Relaxed point defects in Sr3P2H4 (Pna21)

Each is one defect in a periodic cell, named by the atoms that it adds and removes. Nearby atoms may have rearranged, and its site needn't be the most stable one. Unless it was free, the lattice is the bulk crystal's, which may come from another functional.

Sr in place of one P atom (H64P31Sr49, charge +3), loosely relaxed in r2SCAN+rVV10:
144
Lattice="7.0953 -8.8667 0 7.0953 8.8667 0 0 0 22.1894" pbc="T T T"
Sr 3.704 -2.189 0.017
Sr 10.711 -2.161 0.002
Sr 10.71 2.243 0.004
Sr 7.37 4.432 0.029
Sr 1.775 1.587 1.753
H 6.8 -5.757 1.917
H 7.446 7.103 1.938
P 6.039 -6.989 2.017
H 4.002 -4.803 2.001
P 9.802 -4.487 2.007
P 6.138 -2.358 1.991
H 7.477 -1.823 1.963
H 11.025 -0.344 1.999
P 9.639 0.037 1.997
H 7.432 1.796 1.967
P 6.074 2.231 1.981
H 4.124 4.148 2.011
P 9.741 4.542 2.012
P 6.122 6.531 1.994
H 2.456 -0.67 2.082
Sr 7.267 -4.38 4.016
Sr 3.735 -2.183 3.976
Sr 10.776 -2.183 4.019
Sr 7.254 -0.063 3.997
Sr 10.727 2.224 3.999
Sr 7.357 4.425 3.996
Sr 7.114 8.606 4.117
H 1.635 1.769 4.246
Sr 4.06 2.379 4.241
H 4.899 -4.44 4.758
H 8.373 -2.276 4.79
H 11.887 -0.045 4.817
H 4.802 0.059 4.766
H 8.31 2.17 4.779
H 8.438 6.645 4.796
H 4.947 4.531 4.859
H 7.401 -4.594 6.397
H 3.793 -2.234 6.427
H 7.286 -0.055 6.432
H 10.836 2.214 6.445
H 10.841 -2.213 6.463
H 0.192 0.011 6.48
H 7.343 4.424 6.457
H 3.766 2.275 6.559
Sr 4.873 -4.462 7.334
Sr 8.413 2.186 7.347
Sr 8.445 -6.713 7.422
Sr 8.433 -2.248 7.363
Sr 4.88 -0.03 7.377
Sr 11.935 0.016 7.381
Sr 4.906 4.494 7.414
Sr 8.455 6.609 7.371
P 5.934 -6.638 9.209
P 9.477 -4.469 9.219
P 5.937 -2.236 9.188
P 2.393 -0.052 9.222
P 9.462 -0.037 9.209
P 5.932 2.223 9.195
P 9.489 4.39 9.196
P 5.947 6.686 9.216
H 7.281 -6.63 9.713
H 3.748 -4.491 9.679
H 7.287 -2.207 9.684
H 3.746 -0.046 9.707
H 10.814 -0.047 9.699
H 7.283 2.228 9.69
H 3.732 4.371 9.714
H 7.3 6.698 9.702
Sr 6.982 -4.406 11.134
Sr 3.442 -2.288 11.133
Sr 10.53 -2.266 11.132
Sr 6.975 0.022 11.122
Sr 14.078 0.036 11.14
Sr 3.443 2.161 11.138
Sr 10.526 2.164 11.126
Sr 6.989 4.464 11.122
H 6.712 -7.005 13.079
P 8.074 -6.534 13.101
P 4.526 -4.568 13.095
H 10.259 -4.089 13.068
H 6.708 -2.601 13.083
P 8.063 -2.112 13.09
P 4.515 -0.132 13.092
P 11.619 -0.121 13.093
H 3.154 0.337 13.081
H 10.263 0.363 13.079
H 6.706 1.859 13.066
P 8.068 2.326 13.084
P 4.524 4.304 13.091
H 10.263 4.776 13.093
H 6.717 6.295 13.068
P 8.076 6.771 13.091
Sr 6.958 -4.404 15.049
Sr 3.411 -2.271 15.036
Sr 10.5 -2.267 15.012
Sr 6.948 0.036 15.007
Sr 14.063 0.065 15.031
Sr 3.413 2.167 15.035
Sr 10.503 2.171 15.032
Sr 6.969 4.489 15.011
H 5.814 -6.631 15.939
H 9.37 -4.458 15.915
H 5.833 -2.242 15.909
H 2.276 -0.012 15.926
H 9.348 -0.009 15.871
H 5.828 2.237 15.877
H 9.377 4.415 15.898
H 5.831 6.709 15.854
H 10.46 -2.229 17.549
H 3.388 -2.217 17.58
H 6.872 0.013 17.561
H 14.049 0.091 17.631
H 3.368 2.216 17.613
H 10.472 2.205 17.585
H 6.935 4.483 17.556
H 6.964 -4.484 17.659
Sr 9.387 -4.444 18.345
Sr 5.791 -2.219 18.342
Sr 9.303 0.001 18.3
Sr 5.842 2.254 18.291
Sr 9.372 4.422 18.347
Sr 5.821 6.737 18.26
Sr 5.783 -6.632 18.387
Sr 2.285 -0.007 18.372
P 11.711 0.024 20.224
P 4.857 4.625 20.185
P 4.763 -4.416 20.316
P 8.302 -2.208 20.257
P 4.756 0.014 20.296
P 8.266 2.201 20.291
P 8.342 6.622 20.267
H 10.583 -4.252 20.646
H 6.958 6.386 20.589
P 8.411 -6.808 20.653
H 6.925 -2.183 20.681
H 10.349 0.019 20.679
H 6.893 2.261 20.731
H 3.402 0.08 20.791
H 10.494 4.455 20.769
H 7.006 -6.644 20.927
Sr 4.118 2.467 21.839
Sr 6.899 8.574 21.968
Sr 7.238 -4.316 22.064
Sr 7.234 -0.021 22.167

Sr in place of one P atom (H64P31Sr49, charge -1), relaxed in r2SCAN+rVV10:
144
Lattice="7.0953 -8.8667 0 7.0953 8.8667 0 0 0 22.1894" pbc="T T T"
Sr 10.77 2.249 0.023
Sr 7.214 4.385 0.028
Sr 3.674 -2.189 0.14
Sr 7.385 -0.215 0.475
H 7.429 -6.215 1.929
H 3.905 3.981 1.875
P 6.117 -6.806 2.007
H 3.926 -4.853 1.99
P 9.671 -4.338 1.973
H 11.12 -0.467 2.049
H 3.936 -0.351 2.046
P 2.569 0.095 2.041
H 7.486 2.632 2.026
P 9.676 4.53 2.036
P 6.126 6.499 1.989
H 7.457 7.048 1.957
P 9.803 0.11 2.089
P 6.161 2.072 2.081
P 6.148 -2.403 2.179
H 7.548 -2.095 2.296
Sr 3.703 2.254 3.948
Sr 7.27 -4.552 3.99
Sr 3.707 -2.197 4.03
Sr 10.82 -2.228 3.97
Sr 0.152 -0.079 3.967
Sr 10.833 2.263 4.011
Sr 7.255 4.369 3.988
Sr 7.278 -0.056 4.104
H 8.391 -6.709 4.819
H 8.427 -2.251 4.844
H 4.85 -0.008 4.842
H 11.952 -0.017 4.832
H 8.417 2.17 4.847
H 4.842 4.431 4.814
H 8.381 6.6 4.827
H 4.843 -4.458 4.853
H 7.307 -4.485 6.489
H 3.742 -2.227 6.504
H 10.858 -2.242 6.484
H 0.208 -0.048 6.478
H 7.296 -0.036 6.541
H 3.746 2.208 6.464
H 10.855 2.203 6.507
H 7.295 4.391 6.486
Sr 8.41 -6.7 7.302
Sr 4.867 -4.444 7.321
Sr 8.419 -2.269 7.319
Sr 4.851 -0.005 7.324
Sr 11.957 -0.018 7.305
Sr 8.418 2.184 7.327
Sr 4.858 4.414 7.3
Sr 8.402 6.605 7.312
P 5.917 -6.658 9.186
P 9.467 -4.491 9.186
P 5.918 -2.215 9.189
P 2.363 -0.053 9.186
P 9.465 -0.052 9.189
P 5.917 2.216 9.19
P 9.465 4.386 9.193
P 5.912 6.638 9.186
H 7.272 -6.644 9.67
H 3.723 -4.499 9.68
H 7.273 -2.189 9.672
H 3.715 -0.075 9.679
H 10.821 -0.058 9.669
H 7.272 2.218 9.672
H 3.725 4.378 9.672
H 7.268 6.652 9.667
Sr 6.965 -4.41 11.082
Sr 3.428 -2.292 11.106
Sr 10.514 -2.284 11.102
Sr 6.97 0.023 11.11
Sr 14.059 0.007 11.084
Sr 3.428 2.141 11.088
Sr 10.517 2.142 11.109
Sr 6.97 4.446 11.091
H 6.72 -7.092 13.031
P 8.065 -6.577 13.017
P 4.519 4.291 13.047
H 6.732 6.267 13.017
P 4.512 -4.592 13.057
H 10.28 -4.034 13.051
H 6.736 -2.652 13.055
P 8.065 -2.1 13.059
P 4.521 -0.157 13.053
P 11.611 -0.145 13.068
H 3.174 0.351 13.057
H 10.271 0.38 13.085
H 6.724 1.815 13.073
P 8.07 2.326 13.065
H 10.278 4.824 13.093
P 8.083 6.77 13.05
Sr 6.974 -4.495 14.963
Sr 10.495 -2.276 15.049
Sr 14.032 0.012 15.04
Sr 3.374 2.162 15.004
Sr 6.973 4.525 14.995
Sr 3.416 -2.241 15.094
Sr 6.9 0.022 15.071
Sr 10.477 2.178 15.082
H 5.876 -2.342 15.759
H 5.815 2.298 15.752
H 5.794 -6.709 15.867
H 9.343 -4.371 15.864
H 2.238 -0.03 15.873
H 9.33 -0.05 15.895
H 9.374 4.42 15.902
H 5.827 6.673 15.877
H 6.997 -4.672 17.437
H 3.24 2.356 17.429
H 10.554 -2.216 17.536
H 6.922 4.528 17.503
H 3.456 -2.195 17.649
H 6.706 -0.033 17.551
H 14.01 0.014 17.552
H 10.458 2.177 17.59
Sr 5.846 -2.744 18.105
Sr 5.6 2.544 18.116
Sr 5.809 -6.693 18.386
Sr 9.337 -4.361 18.425
Sr 9.422 -0.101 18.384
Sr 2.245 0.066 18.36
Sr 9.304 4.356 18.392
Sr 5.853 6.699 18.398
H 4.119 1.072 19.552
Sr 6.098 -0.135 19.815
P 8.295 -6.662 20.308
P 4.687 -4.35 20.345
P 8.07 -2.204 20.25
P 11.835 0.051 20.302
P 8.064 2.055 20.296
P 4.774 4.449 20.309
P 8.37 6.619 20.309
H 6.711 2.504 20.527
H 10.39 4.405 20.714
H 6.934 -6.617 20.792
H 10.496 -4.471 20.771
H 10.459 0.002 20.771
H 7.014 6.687 20.801
H 4.978 -0.151 21.852
Sr 7.214 -4.407 22.149
Sr 10.728 -2.217 22.109
Sr 3.728 2.076 22.089
Sr 0.129 -0.018 22.177

Sr in place of one P atom (H64P31Sr49, charge +2, atomic moments summing to 0.3 μB), loosely relaxed in r2SCAN+rVV10:
144
Lattice="7.0953 -8.8667 0 7.0953 8.8667 0 0 0 22.1894" pbc="T T T"
Sr 10.712 -2.198 0.039
Sr 10.728 2.218 0.034
Sr 7.378 4.418 0.028
Sr 1.804 1.582 1.77
H 7.365 7.227 1.934
P 6.053 -6.983 2.005
H 7.006 -5.828 1.968
H 4.023 -4.738 1.987
P 9.786 -4.548 2.01
P 6.088 -2.301 1.985
H 7.439 -1.799 1.967
H 11.038 -0.151 1.979
P 9.605 -0.002 1.995
H 7.368 1.616 1.972
P 6.091 2.248 1.982
P 9.734 4.528 2.005
H 4.124 4.59 2.002
P 6.127 6.477 1.986
H 2.353 -0.711 2.204
Sr 7.248 -4.356 3.944
Sr 3.705 -2.175 3.968
Sr 10.768 -2.203 3.982
Sr 7.246 -0.053 4
Sr 10.751 2.214 3.962
Sr 7.367 4.414 3.984
Sr 7.106 8.599 4.076
Sr 4.063 2.412 4.212
H 1.652 1.734 4.286
H 4.871 -4.42 4.756
H 8.356 -2.247 4.785
H 11.874 -0.059 4.809
H 4.8 0.075 4.774
H 8.33 2.165 4.791
H 8.418 6.63 4.813
H 4.964 4.545 4.86
H 7.395 -4.589 6.367
H 3.777 -2.212 6.434
H 7.277 -0.039 6.448
H 10.84 2.215 6.436
H 10.829 -2.214 6.455
H 0.182 0 6.471
H 7.339 4.418 6.471
H 3.772 2.284 6.561
Sr 4.876 -4.454 7.298
Sr 8.424 -2.254 7.331
Sr 8.413 2.191 7.328
Sr 8.439 -6.709 7.363
Sr 4.873 -0.018 7.357
Sr 11.93 0.012 7.351
Sr 4.9 4.501 7.392
Sr 8.446 6.612 7.354
P 5.933 -6.635 9.192
P 9.466 -4.471 9.208
P 5.931 -2.23 9.182
P 2.381 -0.04 9.212
P 9.458 -0.039 9.2
P 5.927 2.231 9.196
P 9.491 4.393 9.191
P 5.939 6.691 9.217
H 7.285 -6.627 9.681
H 3.753 -4.48 9.668
H 7.284 -2.197 9.669
H 3.738 -0.036 9.691
H 10.813 -0.049 9.684
H 7.281 2.235 9.683
H 3.725 4.375 9.694
H 7.296 6.702 9.694
Sr 6.978 -4.404 11.122
Sr 3.438 -2.279 11.123
Sr 10.524 -2.267 11.124
Sr 6.973 0.027 11.114
Sr 14.074 0.045 11.132
Sr 3.438 2.167 11.128
Sr 10.526 2.165 11.116
Sr 6.989 4.469 11.118
H 6.717 -7.012 13.084
P 8.074 -6.53 13.098
P 4.526 -4.57 13.093
H 10.267 -4.073 13.074
H 6.715 -2.614 13.087
P 8.063 -2.108 13.087
P 4.518 -0.133 13.091
P 11.617 -0.126 13.092
H 3.163 0.355 13.081
H 10.269 0.378 13.08
H 6.714 1.849 13.07
P 8.071 2.33 13.083
P 4.525 4.302 13.092
H 10.269 4.789 13.091
H 6.722 6.289 13.073
P 8.077 6.776 13.09
Sr 3.414 -2.271 15.047
Sr 10.497 -2.269 15.028
Sr 6.951 0.033 15.021
Sr 14.063 0.064 15.039
Sr 3.413 2.166 15.046
Sr 10.503 2.166 15.046
Sr 6.974 4.486 15.023
Sr 6.96 -4.408 15.059
H 5.817 -6.635 15.943
H 9.372 -4.463 15.924
H 5.836 -2.247 15.914
H 2.278 -0.015 15.927
H 9.352 -0.015 15.883
H 5.831 2.236 15.879
H 9.385 4.415 15.902
H 5.832 6.704 15.86
H 6.963 -4.493 17.647
H 3.397 -2.22 17.58
H 10.46 -2.243 17.553
H 6.872 0.002 17.56
H 14.052 0.08 17.619
H 3.373 2.207 17.605
H 10.482 2.196 17.589
H 6.941 4.477 17.553
Sr 9.304 -0.02 18.323
Sr 5.848 2.246 18.307
Sr 5.825 6.729 18.282
Sr 5.794 -6.649 18.412
Sr 9.385 -4.463 18.374
Sr 5.8 -2.233 18.362
Sr 2.288 -0.012 18.386
Sr 9.38 4.417 18.362
P 11.717 0.003 20.236
P 4.865 4.61 20.189
P 4.776 -4.43 20.325
P 8.301 -2.237 20.272
P 4.758 0.01 20.299
P 8.281 2.189 20.278
P 8.341 6.625 20.264
P 8.421 -6.814 20.632
H 6.963 6.379 20.601
H 10.592 -4.267 20.656
H 6.927 -2.246 20.706
H 10.357 -0.026 20.7
H 6.912 2.246 20.728
H 3.408 0.078 20.809
H 10.501 4.38 20.774
H 7.019 -6.649 20.92
Sr 4.117 2.468 21.873
Sr 6.9 8.582 22.004
Sr 7.238 -4.364 22.149
Sr 3.705 -2.229 22.185
Sr 7.239 -0.037 22.151

Sr in place of one H atom (H63P32Sr49, charge +1), relaxed in r2SCAN+rVV10:
144
Lattice="7.0953 -8.8667 0 7.0953 8.8667 0 0 0 22.1894" pbc="T T T"
Sr 3.744 -2.177 0.001
Sr 10.827 2.243 0.014
Sr 7.2 -4.454 0.066
Sr 5.048 4.33 1.783
H 7.125 2.785 1.943
P 6.125 -6.805 1.996
H 7.452 -6.236 2.002
H 3.983 -4.814 1.987
P 9.47 -4.366 2.028
P 6.066 -2.257 1.993
H 7.456 -1.899 1.987
H 3.913 -0.388 1.989
H 11.032 -0.332 1.974
P 2.533 0.023 2
P 9.666 0.136 1.992
P 6.076 1.772 2.003
P 9.724 4.541 1.985
P 6.384 6.687 2
H 7.702 7.275 2.015
Sr 7.18 -4.449 3.946
Sr 3.742 -2.162 3.992
Sr 10.676 -2.122 3.962
Sr 7.256 -0.083 4.025
Sr 0.148 0.005 4.035
Sr 3.562 2.139 3.987
Sr 10.83 2.232 3.973
Sr 7.54 4.457 4.119
H 5.014 4.416 4.406
H 8.305 -6.701 4.844
H 4.76 -4.419 4.816
H 8.352 -2.206 4.837
H 4.814 -0.001 4.838
H 11.904 -0.012 4.808
H 8.422 2.223 4.829
H 8.442 6.656 4.865
H 10.84 -2.281 6.411
H 3.729 2.281 6.445
H 7.274 -4.438 6.468
H 3.754 -2.2 6.496
H 0.18 -0.015 6.508
H 7.296 -0.01 6.502
H 10.848 2.21 6.472
H 7.309 4.445 6.515
Sr 8.382 -6.645 7.338
Sr 4.847 -4.422 7.323
Sr 8.389 -2.251 7.336
Sr 4.853 0.02 7.336
Sr 11.943 -0.001 7.329
Sr 8.415 2.183 7.347
Sr 4.862 4.436 7.295
Sr 8.42 6.669 7.37
P 5.898 -6.634 9.204
P 9.469 -4.456 9.197
P 5.903 -2.196 9.205
P 2.362 -0.002 9.213
P 9.458 -0.038 9.202
P 5.903 2.247 9.199
P 9.455 4.409 9.207
P 5.894 6.656 9.2
H 7.254 -6.629 9.684
H 3.716 -4.467 9.684
H 7.258 -2.181 9.689
H 3.717 -0.022 9.693
H 10.812 -0.043 9.687
H 7.261 2.258 9.673
H 3.734 4.398 9.663
H 7.251 6.669 9.679
Sr 6.959 -4.397 11.11
Sr 3.413 -2.256 11.116
Sr 10.504 -2.267 11.118
Sr 6.957 0.04 11.114
Sr 14.047 0.036 11.115
Sr 3.412 2.183 11.119
Sr 10.505 2.17 11.114
Sr 6.958 4.471 11.117
H 6.701 -7.02 13.079
P 8.054 -6.529 13.089
P 4.504 -4.562 13.084
H 10.248 -4.064 13.083
H 6.703 -2.601 13.077
P 8.052 -2.096 13.09
P 4.504 -0.118 13.087
P 11.595 -0.136 13.089
H 3.154 0.383 13.08
H 10.242 0.355 13.072
H 6.696 1.836 13.076
P 8.047 2.336 13.09
P 4.505 4.309 13.096
H 10.246 4.795 13.069
H 6.696 6.269 13.079
P 8.046 6.77 13.088
Sr 6.939 -4.394 15.045
Sr 3.392 -2.262 15.025
Sr 6.932 0.043 15.045
Sr 14.025 0.039 15.04
Sr 10.485 2.159 15.028
Sr 10.488 -2.277 15.055
Sr 3.397 2.183 15.052
Sr 6.935 4.475 15.05
H 5.798 -6.641 15.883
H 9.349 -4.453 15.921
H 5.804 -2.207 15.881
H 2.257 0.013 15.875
H 9.357 -0.047 15.889
H 5.807 2.235 15.924
H 9.351 4.412 15.874
H 5.8 6.653 15.919
H 3.349 -2.225 17.53
H 10.436 2.191 17.541
H 6.92 -4.432 17.563
H 10.479 -2.286 17.605
H 6.908 0.022 17.562
H 13.99 -0.006 17.554
H 3.388 2.256 17.598
H 6.895 4.444 17.584
Sr 5.783 -2.217 18.347
Sr 2.247 0.02 18.327
Sr 9.339 -0.033 18.347
Sr 9.375 4.419 18.326
Sr 5.773 -6.644 18.354
Sr 9.344 -4.454 18.405
Sr 5.807 2.241 18.409
Sr 5.796 6.642 18.399
P 8.238 -6.665 20.244
P 8.261 -2.248 20.242
P 4.735 -0.004 20.232
P 8.345 6.695 20.211
P 4.736 -4.42 20.275
P 11.819 0.011 20.264
P 8.328 2.173 20.254
P 4.818 4.436 20.565
H 6.88 -6.622 20.712
H 6.903 -2.297 20.71
H 3.365 -0.101 20.66
H 10.45 0.104 20.699
H 10.462 4.459 20.721
H 6.993 6.659 20.709
H 6.983 2.224 20.772
H 10.509 -4.423 20.882
Sr 7.609 4.484 21.981
Sr 7.229 -0.075 22.142
Sr 0.116 0 22.146
Sr 3.507 2.058 22.131
Sr 10.603 -2.067 22.155

Sr in place of one H atom (H63P32Sr49, charge +3), relaxed in r2SCAN+rVV10:
144
Lattice="7.0953 -8.8667 0 7.0953 8.8667 0 0 0 22.1894" pbc="T T T"
Sr 3.672 -2.166 0.039
Sr 7.24 -0.052 0.037
Sr 3.666 2.277 0.048
Sr 7.22 -4.489 0.094
Sr 10.781 -2.145 0.103
Sr 0.123 -0.059 0.101
Sr 10.778 2.231 0.098
Sr 7.227 4.381 0.088
P 6.143 -6.765 2.009
H 7.511 -6.316 2.018
H 3.949 -4.793 1.996
P 9.686 -4.323 1.991
P 6.132 -2.32 1.967
H 7.492 -1.847 1.98
H 3.969 -0.368 1.994
H 11.043 -0.322 2.013
P 2.614 0.115 1.951
P 9.67 0.111 2.009
P 6.128 2.078 1.959
H 7.487 2.557 1.977
H 3.951 4.072 1.989
P 9.69 4.561 1.984
P 6.147 6.531 2.007
H 7.512 6.989 2.023
Sr 7.254 -4.465 3.977
Sr 3.707 -2.181 3.968
Sr 10.802 -2.184 3.983
Sr 0.168 -0.038 3.982
Sr 7.247 -0.036 3.973
Sr 3.705 2.255 3.965
Sr 10.799 2.258 3.984
Sr 7.26 4.393 3.98
H 8.389 -6.664 4.788
H 4.836 -4.412 4.789
H 8.374 -2.228 4.788
H 4.829 0.015 4.783
H 11.936 0.014 4.79
H 8.373 2.204 4.792
H 4.843 4.436 4.79
H 8.392 6.639 4.793
H 7.291 -4.439 6.472
H 3.746 -2.195 6.467
H 10.834 -2.21 6.472
H 0.209 -0.008 6.472
H 7.284 -0.006 6.473
H 3.747 2.224 6.465
H 10.83 2.234 6.473
H 7.296 4.425 6.479
Sr 8.408 -6.661 7.278
Sr 4.853 -4.416 7.277
Sr 8.402 -2.228 7.277
Sr 4.85 0.017 7.273
Sr 11.953 0.014 7.276
Sr 8.403 2.214 7.285
Sr 4.859 4.445 7.277
Sr 8.412 6.646 7.284
P 5.912 -6.632 9.171
P 9.467 -4.454 9.185
P 5.896 -2.187 9.196
P 2.37 -0.012 9.226
P 9.456 -0.016 9.184
P 5.902 2.229 9.206
P 9.474 4.434 9.201
P 5.914 6.677 9.179
H 7.275 -6.642 9.633
H 7.266 -2.202 9.637
H 3.748 -0.003 9.65
H 10.82 -0.027 9.64
H 3.739 4.43 9.637
H 7.278 6.701 9.64
H 3.745 -4.448 9.655
H 7.269 2.243 9.656
Sr 6.963 -4.41 11.024
Sr 6.973 0.015 11.005
Sr 3.397 2.212 11.039
Sr 10.526 2.18 11.046
Sr 6.972 4.482 11.022
Sr 3.418 -2.224 11.061
Sr 10.523 -2.241 11.05
Sr 14.029 0.04 11.061
H 10.241 4.635 12.896
H 6.698 -2.534 13.043
P 8.097 -2.198 13.014
H 6.725 1.955 12.987
P 8.088 2.423 13.042
H 6.677 6.253 13.001
H 6.64 -7.018 13.057
P 7.996 -6.54 13.057
P 4.532 -4.584 13.075
H 10.291 -4.043 13.083
P 11.579 -0.131 13.107
H 10.257 0.436 13.054
P 4.548 4.32 13.083
P 8.008 6.794 13.081
H 3.177 0.39 13.212
P 4.502 -0.142 13.401
Sr 7.282 0.086 14.705
Sr 3.215 -2.57 14.853
Sr 3.175 2.418 14.893
Sr 6.944 -4.395 15.008
Sr 13.984 0.053 15.045
Sr 6.937 4.535 15.014
Sr 10.503 -2.259 15.061
Sr 10.525 2.156 15.059
H 5.814 -6.613 15.905
H 9.302 -4.407 15.913
H 9.299 4.328 15.926
H 5.799 6.678 15.908
H 9.343 -0.009 15.999
H 2.211 0.07 16.057
H 6.184 -1.715 16.253
H 6.141 1.681 16.298
Sr 4.495 -0.031 16.675
H 3.531 -2.203 17.362
H 3.536 2.149 17.4
H 6.889 -4.483 17.52
H 6.879 4.505 17.517
H 10.449 -2.239 17.576
H 13.879 0.012 17.574
H 10.465 2.197 17.577
Sr 5.759 -6.647 18.414
Sr 9.339 -4.431 18.412
Sr 9.331 4.385 18.414
Sr 5.753 6.667 18.413
Sr 9.499 -0.018 18.483
Sr 5.865 -2.537 18.609
Sr 1.919 -0.015 18.579
Sr 5.849 2.549 18.604
P 4.811 -0.002 20.007
P 8.264 -6.621 20.311
P 8.317 -2.23 20.283
P 11.873 0.017 20.327
P 8.308 2.176 20.277
P 8.262 6.573 20.307
P 4.675 -4.501 20.361
P 4.677 4.535 20.365
H 3.468 0.063 20.516
H 6.905 -6.688 20.774
H 10.408 -4.337 20.81
H 10.529 0.036 20.841
H 6.982 2.136 20.834
H 10.41 4.43 20.81
H 6.901 6.587 20.767
H 6.994 -2.236 20.851

Sr in place of one H atom (H63P32Sr49, charge -1), relaxed in r2SCAN+rVV10:
144
Lattice="7.0953 -8.8667 0 7.0953 8.8667 0 0 0 22.1894" pbc="T T T"
Sr 7.298 -4.526 0.018
Sr 7.291 4.44 0.011
Sr 3.951 2.537 0.096
Sr 13.718 -0.102 0.255
H 7.537 -1.844 1.932
H 3.718 -0.603 1.897
H 7.476 -6.397 1.985
P 9.708 -4.281 2.049
P 6.189 -2.35 2.023
H 10.995 -0.502 1.985
P 9.71 0.156 1.987
P 6.202 2.122 2.033
H 7.557 2.615 2.019
H 10.99 3.933 2.007
P 9.71 4.601 2.02
H 7.411 6.987 1.966
P 6.068 -6.696 2.071
P 2.568 0.247 2.125
H 3.956 4.074 2.146
P 6.061 6.469 2.052
Sr 7.266 -4.476 3.998
Sr 3.746 -2.147 3.988
Sr 10.792 -2.145 4.008
Sr 7.275 -0.054 3.953
Sr 0.149 -0.034 4.03
Sr 3.77 2.288 4.038
Sr 10.8 2.268 4.006
Sr 7.269 4.387 3.994
H 8.413 -6.668 4.813
H 4.837 -4.396 4.82
H 8.397 -2.23 4.819
H 4.872 0.028 4.815
H 11.93 0.027 4.832
H 8.405 2.205 4.812
H 4.853 4.467 4.837
H 8.406 6.649 4.794
H 7.294 -4.448 6.488
H 3.746 -2.191 6.478
H 10.835 -2.193 6.499
H 0.197 -0.011 6.495
H 7.304 -0.013 6.465
H 3.753 2.234 6.508
H 10.838 2.234 6.495
H 7.304 4.426 6.485
Sr 8.402 -6.659 7.315
Sr 4.859 -4.414 7.308
Sr 8.397 -2.227 7.309
Sr 4.872 0.017 7.307
Sr 11.949 0.018 7.321
Sr 8.396 2.199 7.307
Sr 4.864 4.458 7.319
Sr 8.405 6.637 7.305
P 5.905 -6.621 9.195
P 9.453 -4.452 9.195
P 5.906 -2.19 9.194
P 2.361 -0.021 9.188
P 9.45 -0.021 9.199
P 5.909 2.243 9.196
P 9.453 4.412 9.191
P 5.91 6.678 9.196
H 7.261 -6.608 9.678
H 3.715 -4.467 9.669
H 7.262 -2.178 9.673
H 3.718 -0.03 9.666
H 10.807 -0.034 9.679
H 7.265 2.255 9.678
H 3.714 4.402 9.674
H 7.266 6.687 9.676
Sr 6.96 -4.386 11.104
Sr 3.41 -2.256 11.096
Sr 10.505 -2.259 11.102
Sr 6.958 0.045 11.104
Sr 14.057 0.046 11.096
Sr 3.412 2.175 11.1
Sr 10.504 2.178 11.1
Sr 6.962 4.479 11.104
H 10.257 4.806 13.047
H 6.707 -7.023 13.05
P 8.053 -6.512 13.067
P 4.511 -4.561 13.068
H 10.261 -4.043 13.065
H 6.707 -2.61 13.067
P 8.048 -2.085 13.07
P 4.507 -0.123 13.064
P 11.603 -0.123 13.058
H 3.161 0.387 13.063
H 10.259 0.391 13.052
H 6.707 1.827 13.06
P 8.047 2.353 13.075
P 4.514 4.316 13.065
H 6.716 6.246 13.064
P 8.053 6.78 13.066
Sr 3.402 -2.282 15.025
Sr 10.479 -2.244 15.038
Sr 14.038 0.053 15.026
Sr 3.398 2.199 15.031
Sr 10.477 2.17 15.037
Sr 6.945 -4.383 15.068
Sr 6.937 0.052 15.054
Sr 6.939 4.482 15.076
H 2.278 -0.014 15.79
H 5.792 -6.639 15.857
H 9.366 -4.432 15.855
H 5.8 -2.192 15.89
H 9.361 -0.012 15.856
H 5.795 2.229 15.9
H 9.36 4.408 15.86
H 5.792 6.673 15.865
H 6.911 -4.422 17.545
H 3.351 -2.231 17.522
H 10.443 -2.21 17.53
H 6.929 0.013 17.503
H 14.011 0.011 17.516
H 3.346 2.205 17.524
H 10.447 2.194 17.529
H 6.908 4.455 17.559
Sr 2.278 -0.018 18.194
Sr 5.783 -6.673 18.339
Sr 9.342 -4.424 18.344
Sr 9.339 4.416 18.347
Sr 5.801 -2.15 18.421
Sr 9.283 -0.008 18.36
Sr 5.791 2.177 18.441
Sr 5.774 6.686 18.357
P 8.264 -6.618 20.225
P 4.81 -4.512 20.233
P 8.316 -2.283 20.298
P 4.802 0.013 20.307
P 11.743 0.019 20.264
P 8.334 2.251 20.292
P 4.783 4.524 20.261
P 8.256 6.613 20.257
H 10.526 4.399 20.647
H 6.894 -6.657 20.713
H 10.499 -4.376 20.676
H 10.365 0.044 20.666
H 6.874 6.581 20.725
H 6.933 -2.294 20.758
H 6.952 2.252 20.756
Sr 2.346 0.016 21.46
Sr 7.205 -0.02 22.106
Sr 4.008 -2.492 22.172
Sr 10.668 -2.195 22.167
Sr 10.707 2.271 22.166
